Relaxed point defects in MgAlGaTe2Se2 (C2)

Each is one defect in a periodic cell, named by the atoms that it adds and removes. Nearby atoms may have rearranged, and its site needn't be the most stable one. Unless it was free, the lattice is the bulk crystal's, which may come from another functional.

Mg in place of one Se atom (Al7Ga7Mg8Se13Te14, charge +3, atomic moments summing to 0.3 μB), loosely relaxed in r2SCAN+rVV10:
49
Lattice="0 -11.1482 0 8.7501 -5.5741 4.1502 -3.9725 0 12.4977" pbc="T T T"
Mg 1.966 -7.619 1.906
Ga 2.204 -2.503 1.982
Se 4.49 -6.903 2.154
Se 0.05 -1.379 2.167
Te 6.482 -14.983 3.951
Al -0.002 -11.125 4.09
Mg 4.453 -11.122 4.097
Te 2.095 -9.467 4.067
Mg 8.604 -5.642 4.131
Al 4.428 -5.508 4.132
Te 2.44 -3.876 4.17
Te 6.77 -9.6 4.353
Mg 0.12 -4.447 5.422
Se 0.004 -1.419 6.037
Se 4.432 -6.92 6.062
Ga 5.986 -14.085 6.286
Ga 2.269 -8.02 6.291
Se 4.326 -12.402 6.366
Se 0.162 -6.813 6.41
Te -1.992 -9.547 8.102
Te 6.578 -9.451 8.12
Te 2.251 -3.937 8.201
Mg 0.243 -11.202 8.283
Mg 4.477 -5.607 8.322
Al 4.508 -11.032 8.358
Al 0.189 -5.54 8.448
Te -1.878 -3.887 8.442
Te 6.732 -15.005 8.526
Te 2.415 -9.456 8.456
Se 4.563 -12.502 10.238
Ga -1.891 -8.139 10.262
Se 0.227 -6.974 10.334
Ga 2.446 -13.678 10.402
Ga 6.54 -8.098 10.358
Se 0.324 -12.495 10.518
Se 4.482 -6.897 10.547
Te 2.408 -9.474 12.271
Te -1.809 -3.86 12.263
Mg 4.653 -11.145 12.43
Al -3.786 -5.541 12.408
Mg 0.452 -5.485 12.423
Al 0.387 -11.086 12.453
Te -1.827 -9.601 12.453
Al 4.627 -5.479 12.484
Te 2.624 -3.823 12.663
Se 0.332 -12.44 14.406
Se 4.628 -6.927 14.42
Se 4.768 -12.528 14.642
Ga 2.652 -8.33 14.559

Mg in place of one Se atom (Al7Ga7Mg8Se13Te14, charge -1, atomic moments summing to 0.3 μB), relaxed in r2SCAN+rVV10:
49
Lattice="0 -11.1482 0 8.7501 -5.5741 4.1502 -3.9725 0 12.4977" pbc="T T T"
Mg 1.415 -7.419 1.999
Ga 2.17 -2.539 2.057
Se 4.25 -6.876 2.188
Se 0.074 -1.299 2.23
Te 6.425 -15.025 4.074
Te 2.124 -9.526 4.071
Mg 0.073 -5.713 4.119
Mg 8.503 -5.628 4.135
Mg 4.491 -11.16 4.234
Al -0.034 -11.086 4.204
Al 4.362 -5.411 4.156
Te 6.799 -9.61 4.309
Te 2.254 -3.868 4.296
Se 4.371 -6.909 6.057
Se 0.126 -1.367 6.128
Ga 7.176 -13.372 6.313
Ga 2.261 -8.078 6.263
Se 4.653 -12.505 6.393
Se 0.163 -6.881 6.453
Te -2.058 -9.501 8.152
Te 6.633 -9.511 8.161
Te 2.287 -3.912 8.195
Mg 0.211 -11.101 8.288
Al 4.514 -11.068 8.257
Mg 4.532 -5.595 8.294
Al 0.19 -5.47 8.389
Te 6.704 -15.11 8.461
Te 2.447 -9.454 8.462
Te -1.891 -3.883 8.479
Se 4.529 -12.436 10.248
Ga -1.967 -8.096 10.326
Se 0.153 -6.875 10.346
Ga 2.452 -13.692 10.405
Ga 6.759 -8.147 10.381
Se 0.366 -12.411 10.51
Se 4.621 -6.949 10.525
Te -1.891 -3.586 12.197
Te 2.31 -9.448 12.345
Mg 4.598 -11.083 12.438
Al 0.282 -11.067 12.511
Te -1.909 -9.558 12.532
Al 4.587 -5.504 12.455
Mg 0.202 -5.398 12.495
Al -3.636 -5.618 12.607
Te 2.555 -3.868 12.648
Se 4.538 -6.92 14.397
Se 0.294 -12.417 14.472
Se 4.76 -12.405 14.627
Ga 2.468 -8.213 14.625

Mg in place of one Se atom (Al7Ga7Mg8Se13Te14, charge -3, atomic moments summing to 0.4 μB), relaxed in r2SCAN+rVV10:
49
Lattice="0 -11.1482 0 8.7501 -5.5741 4.1502 -3.9725 0 12.4977" pbc="T T T"
Mg 1.577 -7.553 2.022
Ga 2.051 -2.578 1.975
Se 4.081 -6.721 2.135
Se 0.008 -1.257 2.121
Mg -0.018 -5.705 3.927
Te 6.367 -14.948 4.058
Te 2.172 -9.62 4.071
Al 4.272 -5.321 4.063
Al -0.066 -11.103 4.152
Mg 4.402 -11.522 4.267
Te 2.13 -3.812 4.267
Te 6.815 -10.311 4.603
Se 4.362 -6.868 5.956
Se 0.09 -1.365 6.108
Ga 7.092 -12.963 6.202
Ga 2.279 -8.075 6.217
Se 0.217 -6.807 6.334
Se 4.286 -12.584 6.568
Te -1.938 -9.369 7.996
Te 6.557 -9.453 8.161
Mg 4.591 -5.606 8.234
Te 2.299 -3.953 8.208
Te 6.725 -15.092 8.349
Mg 0.222 -11.09 8.269
Al 4.42 -11.012 8.28
Al 0.204 -5.503 8.352
Te 2.401 -9.342 8.5
Te -1.86 -3.906 8.478
Se 4.507 -12.322 10.309
Ga -1.857 -8.155 10.274
Se 0.226 -6.871 10.328
Ga 2.479 -13.665 10.392
Ga 6.707 -8.146 10.397
Se 0.412 -12.366 10.528
Se 4.614 -6.895 10.497
Te -2.025 -3.781 12.2
Al 4.745 -5.425 12.406
Al 0.398 -11.005 12.546
Mg 4.53 -10.997 12.539
Te -1.848 -9.606 12.481
Mg 0.235 -5.369 12.467
Te 2.614 -3.869 12.606
Al -3.628 -5.961 12.656
Te 2.347 -9.349 12.837
Se 4.978 -6.794 14.257
Se 0.199 -12.523 14.393
Se 4.841 -12.531 14.577
Ga 2.644 -7.894 15.394
Mg 4.471 -5.603 16.449

Mg in place of one Te atom (Al7Ga7Mg8Se14Te13, charge +2), relaxed in r2SCAN+rVV10:
49
Lattice="0 -11.1482 0 8.7501 -5.5741 4.1502 -3.9725 0 12.4977" pbc="T T T"
Se -0.064 -6.906 1.885
Ga 2.255 -2.668 2.112
Se 4.443 -6.908 2.327
Se 0.19 -1.228 2.269
Te 6.537 -15.041 4.018
Mg 4.384 -11.087 4.114
Te 2.236 -9.314 4.09
Mg 0.809 -6.242 4.127
Al 4.497 -5.471 4.238
Al 0.168 -10.957 4.284
Te 6.682 -9.511 4.396
Te 2.326 -3.971 4.393
Se 0.173 -1.278 6.109
Ga 6.668 -13.8 6.272
Se 4.596 -12.477 6.279
Se 4.476 -6.815 6.319
Ga 2.405 -8.237 6.45
Se 0.316 -7.02 6.482
Mg 6.723 -8.17 6.99
Te -1.886 -3.896 7.987
Te -2.054 -9.49 8.226
Te 2.201 -3.805 8.237
Al 3.92 -11.624 8.329
Al 0.144 -5.448 8.306
Mg 0.119 -11.192 8.369
Te 6.805 -14.992 8.541
Mg 4.453 -5.373 8.543
Te 2.493 -9.544 8.679
Ga 6.784 -8.185 9.731
Se 4.478 -12.665 10.332
Se 0.204 -6.866 10.253
Ga -1.889 -8.111 10.418
Se 4.664 -6.918 10.518
Ga 2.296 -13.808 10.562
Se 0.265 -12.473 10.625
Te -1.875 -3.909 12.34
Mg -3.919 -11.09 12.441
Mg 4.663 -11.085 12.43
Te 2.383 -9.471 12.476
Mg 0.334 -5.641 12.526
Al 4.65 -5.566 12.478
Al -3.928 -5.498 12.459
Al 0.29 -11.049 12.553
Te -1.735 -9.404 12.697
Te 2.554 -3.989 12.755
Se 0.323 -12.498 14.489
Se 4.724 -6.958 14.467
Ga 2.593 -8.068 14.648
Se 4.756 -12.434 14.654

Mg in place of one Te atom (Al7Ga7Mg8Se14Te13, charge +4), loosely relaxed in r2SCAN+rVV10:
49
Lattice="0 -11.1482 0 8.7501 -5.5741 4.1502 -3.9725 0 12.4977" pbc="T T T"
Se -0.052 -6.931 1.894
Ga 2.305 -2.724 2.094
Se 4.393 -6.942 2.282
Se 0.236 -1.225 2.275
Te 6.582 -15.17 4.047
Mg 4.293 -11.175 4.106
Te 6.641 -9.663 4.137
Te 2.174 -9.39 4.067
Mg 0.711 -6.135 4.132
Al 4.439 -5.459 4.155
Al 0.074 -10.963 4.281
Te 2.322 -3.932 4.391
Mg 6.682 -7.708 5.971
Ga 6.681 -13.822 6.242
Se 0.195 -1.318 6.171
Se 4.583 -12.55 6.255
Se 4.358 -6.771 6.272
Ga 2.314 -8.274 6.387
Se 0.253 -7.001 6.473
Ga -1.935 -2.148 6.769
Te -2.027 -9.5 8.223
Te 2.235 -3.837 8.238
Al 3.989 -11.626 8.292
Al 0.252 -5.516 8.37
Mg 0.236 -11.07 8.474
Mg 4.506 -5.363 8.508
Te -1.894 -4.01 8.466
Te 6.789 -14.956 8.562
Te 2.608 -9.506 8.631
Se 4.496 -12.668 10.31
Se 0.285 -6.943 10.283
Ga -1.835 -8.143 10.427
Ga 2.304 -13.8 10.548
Se 0.256 -12.501 10.602
Se 4.627 -6.905 10.584
Te 2.384 -9.498 12.347
Te -1.905 -3.909 12.328
Mg -3.791 -11.103 12.399
Al -3.888 -5.575 12.442
Mg 4.563 -11.186 12.464
Al 0.308 -11.085 12.538
Mg 0.32 -5.63 12.511
Al 4.611 -5.463 12.572
Te -1.68 -9.406 12.711
Te 2.518 -3.937 12.772
Se 4.692 -6.974 14.439
Se 0.348 -12.544 14.467
Ga 2.547 -8.084 14.498
Se 4.784 -12.538 14.667

Mg in place of one Te atom (Al7Ga7Mg8Se14Te13, charge +3, atomic moments summing to 0.4 μB), relaxed in r2SCAN+rVV10:
49
Lattice="0 -11.1482 0 8.7501 -5.5741 4.1502 -3.9725 0 12.4977" pbc="T T T"
Se -0.073 -6.905 1.871
Ga 2.28 -2.703 2.113
Se 4.434 -6.913 2.324
Se 0.207 -1.225 2.282
Te 6.551 -15.059 4.006
Mg 4.392 -11.102 4.104
Te 2.243 -9.308 4.099
Mg 0.914 -6.362 4.093
Al 4.503 -5.465 4.224
Al 0.154 -10.919 4.258
Te 6.684 -9.518 4.361
Te 2.312 -4.004 4.385
Se 0.202 -1.249 6.11
Ga 6.668 -13.796 6.244
Se 4.568 -12.519 6.251
Se 4.461 -6.8 6.334
Ga 2.39 -8.254 6.476
Se 0.314 -7.027 6.478
Mg 6.715 -8.059 6.809
Te -1.914 -3.953 8.052
Te -2.045 -9.479 8.22
Te 2.18 -3.789 8.224
Al 3.931 -11.664 8.31
Al 0.18 -5.48 8.314
Mg 0.14 -11.151 8.422
Te 6.814 -14.955 8.536
Mg 4.46 -5.305 8.509
Te 2.544 -9.556 8.694
Ga 6.783 -7.973 10.089
Se 4.477 -12.693 10.324
Se 0.216 -6.887 10.257
Ga -1.889 -8.117 10.427
Se 4.612 -6.878 10.505
Ga 2.285 -13.812 10.561
Se 0.251 -12.485 10.625
Te -1.88 -3.911 12.331
Mg -3.908 -11.107 12.42
Mg 4.586 -11.132 12.427
Al -3.919 -5.51 12.448
Te 2.36 -9.474 12.456
Mg 0.323 -5.649 12.525
Al 4.656 -5.529 12.514
Al 0.272 -11.06 12.554
Te -1.743 -9.411 12.704
Te 2.544 -3.993 12.752
Se 4.731 -6.98 14.445
Se 0.33 -12.513 14.486
Ga 2.583 -8.066 14.619
Se 4.754 -12.452 14.65

Mg in place of one Te atom (Al7Ga7Mg8Se14Te13, charge +1, atomic moments summing to 0.4 μB), relaxed in r2SCAN+rVV10:
49
Lattice="0 -11.1482 0 8.7501 -5.5741 4.1502 -3.9725 0 12.4977" pbc="T T T"
Se -0.058 -6.914 1.848
Ga 2.244 -2.68 2.132
Se 4.449 -6.897 2.323
Se 0.175 -1.248 2.287
Te 6.56 -15.045 4.028
Mg 4.382 -11.101 4.117
Te 2.218 -9.311 4.112
Mg 0.977 -6.403 4.058
Al 4.517 -5.453 4.238
Al 0.134 -10.951 4.287
Te 6.677 -9.504 4.393
Te 2.31 -4.006 4.394
Se 0.188 -1.222 6.146
Ga 6.622 -13.743 6.263
Se 4.598 -12.437 6.255
Se 4.479 -6.818 6.291
Se 0.291 -7.005 6.428
Ga 2.37 -8.23 6.5
Mg 6.686 -8.2 7.025
Te -1.883 -3.905 7.989
Al 3.348 -11.89 8.225
Te -1.98 -9.494 8.26
Al 0.14 -5.474 8.285
Te 2.2 -3.85 8.258
Mg 0.338 -11.079 8.408
Te 6.775 -14.991 8.514
Mg 4.444 -5.415 8.535
Te 2.664 -9.371 8.737
Ga 6.813 -8.144 9.755
Se 4.421 -12.621 10.251
Se 0.189 -6.848 10.269
Ga -1.892 -8.096 10.434
Ga 2.331 -13.808 10.581
Se 0.275 -12.472 10.617
Se 4.706 -6.879 10.569
Te -1.875 -3.901 12.345
Mg 4.671 -11.119 12.351
Al -3.932 -5.492 12.445
Mg -3.917 -11.104 12.474
Al 0.293 -11.064 12.541
Te 2.393 -9.487 12.486
Mg 0.348 -5.617 12.528
Al 4.696 -5.527 12.514
Te -1.728 -9.416 12.706
Te 2.572 -3.988 12.776
Se 0.308 -12.501 14.489
Se 4.736 -6.952 14.484
Se 4.757 -12.412 14.63
Ga 2.602 -8.066 14.644

Ga in place of one Se atom (Al7Ga8Mg7Se13Te14, charge +1), relaxed in r2SCAN+rVV10:
49
Lattice="0 -11.1482 0 8.7501 -5.5741 4.1502 -3.9725 0 12.4977" pbc="T T T"
Ga 0.315 -7.388 1.413
Ga 2.27 -2.487 2.075
Se 4.392 -7.003 2.185
Se 0.136 -1.351 2.244
Te 6.486 -15.172 3.975
Te 2.103 -9.425 3.987
Mg 8.643 -5.722 4.121
Al 4.433 -5.594 4.128
Al 0.07 -11.102 4.201
Mg 4.499 -11.033 4.214
Te 6.839 -9.495 4.301
Te 2.496 -3.846 4.289
Mg 0.147 -5.04 4.856
Se 4.405 -6.955 6.1
Se 0.129 -1.39 6.127
Ga 2.297 -8.139 6.238
Ga 6.881 -13.929 6.279
Se 4.788 -12.51 6.325
Se 0.176 -6.932 6.497
Te 6.609 -9.443 8.132
Te -2.007 -9.5 8.166
Te 2.257 -3.884 8.234
Mg 0.233 -11.145 8.317
Al 4.587 -11.142 8.268
Mg 4.459 -5.604 8.307
Te 2.505 -9.546 8.412
Al 0.198 -5.492 8.438
Te 6.718 -15.171 8.534
Te -1.879 -3.894 8.461
Se 4.558 -12.506 10.244
Ga -1.946 -8.098 10.335
Se 0.186 -6.923 10.349
Ga 6.718 -8.099 10.389
Ga 2.418 -13.659 10.452
Se 4.602 -6.921 10.534
Se 0.336 -12.357 10.59
Te 2.366 -9.412 12.299
Te -1.702 -3.665 12.258
Mg 4.609 -11.084 12.383
Al -3.65 -5.363 12.355
Mg 0.369 -5.528 12.538
Al 4.637 -5.478 12.46
Al 0.319 -10.966 12.567
Te -1.962 -9.437 12.604
Te 2.601 -3.856 12.676
Se 4.676 -6.937 14.367
Se 0.378 -12.356 14.497
Se 4.749 -12.403 14.616
Ga 2.589 -8.165 14.56

Ga in place of one Se atom (Al7Ga8Mg7Se13Te14, charge +3), relaxed in r2SCAN+rVV10:
49
Lattice="0 -11.1482 0 8.7501 -5.5741 4.1502 -3.9725 0 12.4977" pbc="T T T"
Ga 1.698 -7.416 1.979
Ga 2.18 -2.487 2.079
Se 4.382 -6.913 2.179
Se 0.054 -1.315 2.194
Te 6.435 -14.985 3.946
Te 2.169 -9.447 4.046
Al 0.043 -11.06 4.129
Mg 4.487 -11.111 4.099
Mg 8.628 -5.577 4.143
Al 4.372 -5.494 4.147
Te 2.346 -3.867 4.293
Te 6.752 -9.491 4.369
Mg 0.076 -5.341 4.566
Se 4.454 -6.878 6.102
Se 0.112 -1.32 6.06
Ga 5.974 -14.102 6.29
Ga 2.351 -8.086 6.309
Se 4.345 -12.39 6.358
Se 0.205 -6.955 6.474
Te 6.591 -9.488 8.109
Te -1.992 -9.523 8.177
Te 2.282 -3.878 8.197
Mg 0.254 -11.162 8.306
Al 4.504 -11.057 8.381
Mg 4.483 -5.565 8.379
Al 0.216 -5.468 8.381
Te 6.763 -14.953 8.538
Te 2.457 -9.453 8.503
Te -1.854 -3.875 8.46
Se 4.563 -12.508 10.271
Ga -1.851 -8.101 10.325
Se 0.246 -6.914 10.296
Ga 2.44 -13.694 10.43
Ga 6.757 -8.127 10.364
Se 4.641 -6.941 10.536
Se 0.343 -12.45 10.553
Al -3.809 -5.239 12.132
Te 2.402 -9.454 12.309
Te -1.742 -3.781 12.306
Mg 4.667 -11.109 12.424
Mg 0.454 -5.522 12.441
Al 0.363 -11.06 12.503
Al 4.664 -5.513 12.471
Te -1.811 -9.504 12.557
Te 2.642 -3.871 12.672
Se 0.335 -12.46 14.439
Se 4.618 -6.908 14.447
Ga 2.592 -8.227 14.556
Se 4.753 -12.504 14.675

Ga in place of one Se atom (Al7Ga8Mg7Se13Te14, charge +5), loosely relaxed in r2SCAN+rVV10:
49
Lattice="0 -11.1482 0 8.7501 -5.5741 4.1502 -3.9725 0 12.4977" pbc="T T T"
Ga 2.163 -2.467 2.036
Ga 2.751 -8.594 2.113
Se 4.409 -6.846 2.131
Se 0.017 -1.35 2.178
Te 6.404 -14.967 3.951
Mg 4.643 -11.31 4.145
Al -0.085 -11.165 4.124
Mg 8.479 -5.638 4.167
Al 4.305 -5.431 4.197
Te 2.213 -9.665 4.344
Te 6.679 -9.412 4.347
Te 2.397 -3.723 4.283
Mg 0.036 -4.75 5.096
Se 4.461 -6.865 6.09
Se 0.003 -1.387 6.078
Ga 5.992 -14.123 6.338
Se 4.353 -12.428 6.421
Ga 2.319 -7.901 6.432
Se 0.14 -6.892 6.428
Te 6.502 -9.396 8.113
Te -2.053 -9.496 8.194
Te 2.256 -3.913 8.183
Mg 0.202 -11.14 8.273
Al 4.499 -11.039 8.394
Al 0.181 -5.48 8.393
Mg 4.489 -5.545 8.393
Te -1.905 -3.889 8.449
Te 2.408 -9.456 8.485
Te 6.772 -14.961 8.59
Se 4.556 -12.54 10.24
Ga -1.925 -7.938 10.23
Se 0.234 -6.944 10.282
Ga 2.426 -13.697 10.387
Ga 6.57 -8.079 10.387
Se 0.312 -12.494 10.462
Se 4.493 -6.884 10.57
Te 2.376 -9.427 12.241
Mg 0.383 -5.454 12.33
Te -1.778 -3.742 12.275
Al 0.438 -11.135 12.391
Mg 4.625 -11.125 12.352
Te -1.84 -9.618 12.366
Al 4.569 -5.443 12.482
Te 2.555 -3.811 12.68
Se 0.3 -12.407 14.385
Se 4.597 -6.876 14.43
Ga 2.626 -8.246 14.496
Se 4.656 -12.457 14.656
Al 4.843 -10.594 16.049

Ga in place of one Se atom (Al7Ga8Mg7Se13Te14, charge -1), relaxed in r2SCAN+rVV10:
49
Lattice="0 -11.1482 0 8.7501 -5.5741 4.1502 -3.9725 0 12.4977" pbc="T T T"
Ga 0.045 -6.608 2.14
Ga 2.218 -2.584 2.068
Se 4.324 -6.922 2.197
Se 0.112 -1.358 2.212
Te 6.495 -15.126 4.008
Te 2.095 -9.463 4.009
Mg 8.683 -5.625 4.137
Al 4.415 -5.499 4.146
Al 0.029 -11.091 4.157
Mg 4.414 -11.101 4.177
Te 6.736 -9.542 4.242
Mg 0.288 -5.497 4.431
Te 2.466 -3.765 4.383
Se 4.388 -6.958 6.073
Se 0.138 -1.36 6.102
Ga 6.82 -13.621 6.197
Se 4.545 -12.489 6.349
Ga 2.286 -8.158 6.252
Se 0.187 -6.937 6.525
Te -1.996 -9.533 8.162
Te 6.686 -9.513 8.187
Te 2.302 -3.934 8.214
Mg 0.268 -11.143 8.29
Al 4.581 -11.091 8.264
Mg 4.515 -5.655 8.303
Te 6.694 -15.159 8.405
Al 0.219 -5.496 8.431
Te 2.506 -9.494 8.469
Te -1.851 -3.882 8.478
Se 4.573 -12.483 10.236
Ga 2.464 -13.693 10.412
Ga -1.896 -8.152 10.356
Ga 6.767 -8.128 10.383
Se 0.214 -6.912 10.358
Se 0.374 -12.431 10.522
Se 4.629 -6.951 10.548
Te -1.843 -3.748 12.248
Te 2.369 -9.463 12.336
Mg 4.652 -11.083 12.393
Al -3.814 -5.558 12.403
Al 0.294 -11.038 12.496
Mg 0.294 -5.496 12.53
Al 4.638 -5.505 12.471
Te -1.832 -9.48 12.604
Te 2.588 -3.887 12.64
Se 0.324 -12.429 14.44
Se 4.609 -6.925 14.403
Se 4.796 -12.466 14.546
Ga 2.49 -8.137 14.575

Ga in place of one Se atom (Al7Ga8Mg7Se13Te14, charge -3), loosely relaxed in r2SCAN+rVV10:
49
Lattice="0 -11.1482 0 8.7501 -5.5741 4.1502 -3.9725 0 12.4977" pbc="T T T"
Al 0.037 -5.7 0.293
Ga 0.923 -7.309 2.003
Ga 2.178 -2.562 2.047
Se 4.248 -6.822 2.158
Se 0.094 -1.287 2.22
Mg 0.159 -5.682 3.956
Te 6.436 -15.003 4.062
Te 2.244 -9.647 4.104
Al 4.382 -5.383 4.109
Mg 4.507 -11.28 4.227
Al 0.034 -11.07 4.205
Mg 8.586 -5.518 4.159
Te 6.675 -9.553 4.252
Te 2.311 -3.786 4.337
Se 4.403 -6.891 6.021
Ga 7.263 -13.156 6.217
Ga 2.322 -8.123 6.208
Se 0.126 -1.355 6.154
Se 4.669 -12.524 6.445
Se 0.23 -6.883 6.37
Te -2.037 -9.48 8.213
Te 6.667 -9.474 8.204
Te 2.364 -3.993 8.17
Mg 0.248 -11.081 8.295
Al 4.562 -11.045 8.267
Mg 4.657 -5.619 8.28
Al 0.242 -5.528 8.338
Te 6.781 -15.089 8.426
Te 2.49 -9.425 8.473
Te -1.838 -3.927 8.476
Se 4.569 -12.425 10.258
Se 0.191 -6.875 10.337
Ga 2.514 -13.737 10.356
Se 0.409 -12.501 10.447
Ga -1.943 -8.112 10.435
Ga 6.747 -8.124 10.414
Se 4.62 -6.898 10.569
Te 2.372 -9.49 12.34
Te -2.006 -3.753 12.276
Al 0.32 -11.123 12.418
Mg 4.635 -11.118 12.49
Al 4.602 -5.481 12.513
Mg 0.201 -5.397 12.489
Te -1.766 -9.554 12.618
Te 2.562 -3.848 12.638
Se 0.317 -12.471 14.404
Se 4.537 -6.902 14.435
Ga 2.381 -8.133 14.601
Se 4.788 -12.409 14.677

Ga in place of one Se atom (Al7Ga8Mg7Se13Te14, charge +2, atomic moments summing to 0.5 μB), relaxed in r2SCAN+rVV10:
49
Lattice="0 -11.1482 0 8.7501 -5.5741 4.1502 -3.9725 0 12.4977" pbc="T T T"
Ga 0.508 -7.658 1.584
Ga 2.225 -2.503 2.066
Se 4.448 -7.003 2.216
Se 0.097 -1.344 2.212
Te 6.518 -15.098 3.932
Te 2.04 -9.331 3.921
Mg 4.443 -11.019 4.138
Mg 8.659 -5.694 4.106
Al 4.45 -5.561 4.133
Al 0.048 -11.083 4.16
Te 6.805 -9.539 4.331
Te 2.521 -3.809 4.296
Mg 0.145 -4.879 4.986
Se 4.424 -6.927 6.099
Se 0.115 -1.372 6.085
Ga 2.285 -8.065 6.223
Ga 6.667 -13.927 6.251
Se 4.724 -12.438 6.319
Se 0.161 -6.886 6.488
Te 6.598 -9.414 8.132
Te -1.99 -9.523 8.155
Te 2.268 -3.853 8.223
Mg 0.24 -11.186 8.321
Al 4.578 -11.096 8.308
Mg 4.467 -5.563 8.312
Te 2.477 -9.528 8.37
Al 0.219 -5.472 8.442
Te 6.734 -15.08 8.546
Te -1.856 -3.863 8.465
Se 4.555 -12.488 10.259
Ga -1.891 -8.097 10.299
Se 0.234 -6.935 10.327
Ga 6.69 -8.075 10.384
Ga 2.422 -13.66 10.454
Se 4.584 -6.896 10.528
Se 0.307 -12.418 10.599
Te 2.4 -9.43 12.303
Te -1.75 -3.834 12.327
Mg 4.655 -11.079 12.41
Al -3.761 -5.457 12.356
Te -1.891 -9.479 12.544
Mg 0.421 -5.594 12.534
Al 4.641 -5.484 12.477
Al 0.373 -11.015 12.55
Te 2.598 -3.87 12.671
Se 4.7 -6.951 14.387
Se 0.348 -12.399 14.476
Se 4.757 -12.476 14.624
Ga 2.626 -8.195 14.572

Ga in place of one Se atom (Al7Ga8Mg7Se13Te14, charge +4, atomic moments summing to 0.6 μB), loosely relaxed in r2SCAN+rVV10:
49
Lattice="0 -11.1482 0 8.7501 -5.5741 4.1502 -3.9725 0 12.4977" pbc="T T T"
Ga 2.127 -2.463 2.038
Ga 3.383 -9.069 2.075
Se 4.448 -6.756 2.157
Se -0.02 -1.352 2.184
Te 6.423 -14.926 3.985
Al -0.065 -11.167 4.144
Mg 4.545 -11.269 4.174
Mg 8.496 -5.614 4.169
Al 4.326 -5.405 4.195
Te 2.148 -9.671 4.341
Te 6.662 -9.419 4.322
Te 2.405 -3.695 4.294
Mg 0.047 -4.772 5.034
Se 4.434 -6.869 6.076
Se -0.015 -1.407 6.092
Ga 6.058 -14.097 6.372
Se 4.396 -12.427 6.442
Ga 2.295 -7.951 6.382
Se 0.133 -6.871 6.425
Te -2.049 -9.473 8.15
Te 6.489 -9.383 8.122
Te 2.256 -3.926 8.177
Mg 0.206 -11.129 8.264
Al 4.476 -11.021 8.401
Mg 4.471 -5.585 8.376
Al 0.16 -5.468 8.39
Te 2.398 -9.425 8.511
Te -1.939 -3.895 8.458
Te 6.749 -15.005 8.613
Se 4.553 -12.518 10.249
Ga -1.936 -7.974 10.238
Se 0.201 -6.917 10.285
Ga 2.441 -13.707 10.377
Se 0.335 -12.507 10.435
Ga 6.555 -8.082 10.403
Se 4.482 -6.877 10.588
Al 0.341 -11.097 12.333
Te -1.895 -9.62 12.331
Te 2.327 -9.401 12.278
Te -1.792 -3.749 12.286
Mg 4.565 -11.1 12.361
Mg 0.375 -5.464 12.366
Al 4.581 -5.423 12.493
Te 2.549 -3.801 12.677
Se 0.234 -12.353 14.368
Se 4.629 -6.862 14.435
Ga 2.584 -8.122 14.515
Se 4.648 -12.452 14.634
Al 4.828 -10.604 16.041

Ga in place of one Se atom (Al7Ga8Mg7Se13Te14, charge -2, atomic moments summing to 0.4 μB), relaxed in r2SCAN+rVV10:
49
Lattice="0 -11.1482 0 8.7501 -5.5741 4.1502 -3.9725 0 12.4977" pbc="T T T"
Ga 0.467 -6.872 2.021
Ga 2.213 -2.583 2.063
Se 4.338 -6.877 2.185
Se 0.117 -1.335 2.215
Te 6.488 -15.076 4.033
Te 2.219 -9.58 4.066
Mg 8.665 -5.579 4.14
Al 4.421 -5.449 4.135
Mg 4.494 -11.205 4.213
Al 0.067 -11.085 4.178
Te 6.721 -9.515 4.246
Mg 0.268 -5.615 4.231
Te 2.417 -3.774 4.376
Se 4.409 -6.915 6.072
Se 0.126 -1.36 6.127
Ga 7.005 -13.465 6.21
Ga 2.338 -8.169 6.243
Se 4.589 -12.528 6.407
Se 0.24 -6.931 6.467
Te -2.011 -9.517 8.208
Te 6.703 -9.535 8.18
Te 2.319 -3.952 8.203
Mg 0.266 -11.112 8.288
Al 4.583 -11.088 8.272
Mg 4.592 -5.597 8.297
Te 6.772 -15.119 8.427
Al 0.224 -5.513 8.389
Te 2.515 -9.478 8.488
Te -1.843 -3.896 8.466
Se 4.558 -12.471 10.255
Se 0.172 -6.907 10.339
Ga 2.463 -13.71 10.402
Ga -1.957 -8.137 10.421
Ga 6.767 -8.149 10.37
Se 0.391 -12.431 10.496
Se 4.646 -6.93 10.538
Te -1.887 -3.725 12.243
Te 2.354 -9.453 12.336
Mg 4.629 -11.064 12.409
Al 0.266 -11.04 12.475
Al -3.866 -5.574 12.5
Mg 0.244 -5.473 12.51
Al 4.63 -5.504 12.475
Te 2.572 -3.896 12.634
Te -1.825 -9.451 12.682
Se 0.329 -12.442 14.421
Se 4.605 -6.92 14.403
Se 4.761 -12.422 14.56
Ga 2.466 -8.125 14.584

Ga in place of one Te atom (Al7Ga8Mg7Se14Te13, charge +1), relaxed in r2SCAN+rVV10:
49
Lattice="0 -11.1482 0 8.7501 -5.5741 4.1502 -3.9725 0 12.4977" pbc="T T T"
Mg 0.002 -0.049 0.016
Se -0.157 -6.842 1.811
Ga 2.176 -2.605 2.097
Se 4.438 -6.88 2.237
Se 0.1 -1.318 2.305
Te 6.526 -15.086 3.95
Te 2.266 -9.301 4.037
Mg 1.008 -6.496 3.992
Mg 4.498 -11.06 4.097
Al 0.165 -10.912 4.137
Al 4.467 -5.489 4.204
Te 2.26 -4.046 4.302
Te 6.688 -9.391 4.375
Ga -1.811 -2.122 5.958
Ga 6.583 -13.747 6.147
Se 4.468 -12.534 6.242
Se 0.318 -12.212 6.153
Se 4.537 -6.854 6.213
Ga 2.487 -8.163 6.402
Se 0.322 -7.059 6.411
Te -1.948 -4.039 7.938
Te -2.038 -9.411 8.226
Te 2.17 -3.861 8.156
Al 4.542 -11.327 8.29
Al 0.171 -5.523 8.259
Te 6.8 -14.947 8.431
Mg 0.259 -10.958 8.433
Mg 4.488 -5.387 8.354
Te 2.675 -9.488 8.598
Ga 6.348 -9.653 8.856
Se 4.408 -12.673 10.255
Se 0.196 -6.867 10.255
Ga 2.258 -13.775 10.431
Ga -1.915 -8.08 10.44
Se 0.226 -12.435 10.546
Se 4.718 -6.746 10.533
Te -1.901 -3.867 12.31
Mg 4.536 -11.193 12.375
Te 2.352 -9.47 12.381
Al 0.258 -11.05 12.519
Mg 0.306 -5.57 12.496
Al 4.628 -5.42 12.534
Te -1.798 -9.442 12.672
Te 2.505 -3.893 12.686
Se 4.686 -6.923 14.415
Se 0.286 -12.475 14.469
Se 4.733 -12.416 14.638
Ga 2.567 -8.111 14.594
Al 4.751 -10.983 16.551
